Relaxed crystal structures

Ba4Sn2O (P21/m), relaxed in r2SCAN+rVV10:
{"group": "P2_1/m", "cell": {"a": 8.313, "b": 7.515, "c": 8.865, "beta": 104.2}, "sites": [["Ba", "2e", 0.0715, 0.25, 0.3736], ["Ba", "2e", 0.5871, 0.25, 0.4392], ["Ba", "4f", 0.273, 0.0006, 0.0647], ["Sn", "2e", 0.357, 0.25, 0.7404], ["Sn", "2e", 0.9974, 0.25, 0.7582], ["O", "2e", 0.3147, 0.25, 0.2507]]}

BaZrSn (P4/nmm), relaxed in r2SCAN+rVV10:
{"group": "P4/nmm", "origin": 2, "cell": {"a": 4.704, "c": 8.976}, "sites": [["Zr", "2a", 0.75, 0.25, 0], ["Sn", "2c", 0.25, 0.25, 0.2164], ["Ba", "2c", 0.25, 0.25, 0.6531]]}

BaRuSn (P4/nmm), relaxed in r2SCAN+rVV10:
{"group": "P4/nmm", "origin": 2, "cell": {"a": 4.707, "c": 7.693}, "sites": [["Ru", "2a", 0.75, 0.25, 0], ["Sn", "2c", 0.25, 0.25, 0.1641], ["Ba", "2c", 0.25, 0.25, 0.6944]]}

BaIrSn (P4/nmm), relaxed in r2SCAN+rVV10:
{"group": "P4/nmm", "origin": 2, "cell": {"a": 4.528, "c": 8.172}, "sites": [["Ir", "2a", 0.75, 0.25, 0], ["Sn", "2c", 0.25, 0.25, 0.1735], ["Ba", "2c", 0.25, 0.25, 0.6835]]}

BaScSn (P4/nmm), relaxed in r2SCAN+rVV10:
{"group": "P4/nmm", "origin": 2, "cell": {"a": 4.831, "c": 8.705}, "sites": [["Sc", "2a", 0.75, 0.25, 0], ["Sn", "2c", 0.25, 0.25, 0.2113], ["Ba", "2c", 0.25, 0.25, 0.653]]}

Ba2ScZrSn2 (P-4m2), relaxed in r2SCAN+rVV10:
{"group": "P-4m2", "cell": {"a": 4.762, "c": 8.875}, "sites": [["Sc", "1a", 0, 0, 0], ["Zr", "1b", 0.5, 0.5, 0], ["Sn", "2g", 0, 0.5, 0.2158], ["Ba", "2g", 0, 0.5, 0.6523]]}

Ba2Sc2SnSb (P4/nmm), relaxed in r2SCAN+rVV10:
{"group": "P4/nmm", "origin": 2, "cell": {"a": 4.777, "c": 17.446}, "sites": [["Sc", "4f", 0.75, 0.25, 0.2494], ["Sn", "2c", 0.25, 0.25, 0.1441], ["Sb", "2c", 0.25, 0.25, 0.6415], ["Ba", "2c", 0.25, 0.25, 0.9253], ["Ba", "2c", 0.25, 0.25, 0.4271]]}

KBa5Sc4Sn4 (P4/mmm), relaxed in r2SCAN+rVV10:
{"group": "P4/mmm", "cell": {"a": 4.885, "c": 22.574}, "sites": [["K", "1a", 0, 0, 0], ["Ba", "2h", 0.5, 0.5, 0.1241], ["Sn", "2g", 0, 0, 0.1803], ["Sc", "4i", 0, 0.5, 0.2569], ["Sn", "2h", 0.5, 0.5, 0.3341], ["Ba", "2g", 0, 0, 0.3872], ["Ba", "1d", 0.5, 0.5, 0.5]]}

KNaBa5Sc4Sn4 (I4mm), relaxed in r2SCAN+rVV10:
{"group": "I4mm", "cell": {"a": 4.849, "c": 48.879}, "sites": [["Ba", "2a", 0, 0, 0], ["Ba", "2a", 0, 0, 0.5527], ["Ba", "2a", 0, 0, 0.4474], ["Ba", "2a", 0, 0, 0.1757], ["Ba", "2a", 0, 0, 0.824], ["Sn", "2a", 0, 0, 0.0774], ["Sn", "2a", 0, 0, 0.923], ["Sn", "2a", 0, 0, 0.6511], ["Sn", "2a", 0, 0, 0.35], ["Sc", "4b", 0, 0.5, 0.114], ["Sc", "4b", 0, 0.5, 0.8864], ["K", "2a", 0, 0, 0.7317], ["Na", "2a", 0, 0, 0.2774]]}

RbNaBa5Sc4Sn4 (I4mm), relaxed in r2SCAN+rVV10:
{"group": "I4mm", "cell": {"a": 4.845, "c": 50.129}, "sites": [["Ba", "2a", 0, 0, 0], ["Ba", "2a", 0, 0, 0.5515], ["Ba", "2a", 0, 0, 0.4486], ["Ba", "2a", 0, 0, 0.1715], ["Ba", "2a", 0, 0, 0.828], ["Sn", "2a", 0, 0, 0.0755], ["Sn", "2a", 0, 0, 0.9248], ["Sn", "2a", 0, 0, 0.6474], ["Sn", "2a", 0, 0, 0.3536], ["Sc", "4b", 0, 0.5, 0.1114], ["Sc", "4b", 0, 0.5, 0.8891], ["Rb", "2a", 0, 0, 0.732], ["Na", "2a", 0, 0, 0.2821]]}

RbNaBa5Sc4Sn4 (I4mm), relaxed in r2SCAN+rVV10:
{"group": "I4mm", "cell": {"a": 4.838, "c": 50.931}, "sites": [["Ba", "2a", 0, 0, 0.0263], ["Ba", "2a", 0, 0, 0.6448], ["Ba", "2a", 0, 0, 0.192], ["Ba", "2a", 0, 0, 0.8552], ["Ba", "2a", 0, 0, 0.4742], ["Sn", "2a", 0, 0, 0.5493], ["Sn", "2a", 0, 0, 0.1207], ["Sn", "2a", 0, 0, 0.3807], ["Sn", "2a", 0, 0, 0.9513], ["Sc", "4b", 0, 0.5, 0.0856], ["Sc", "4b", 0, 0.5, 0.4154], ["Rb", "2a", 0, 0, 0.7584], ["Na", "2a", 0, 0, 0.3109]]}
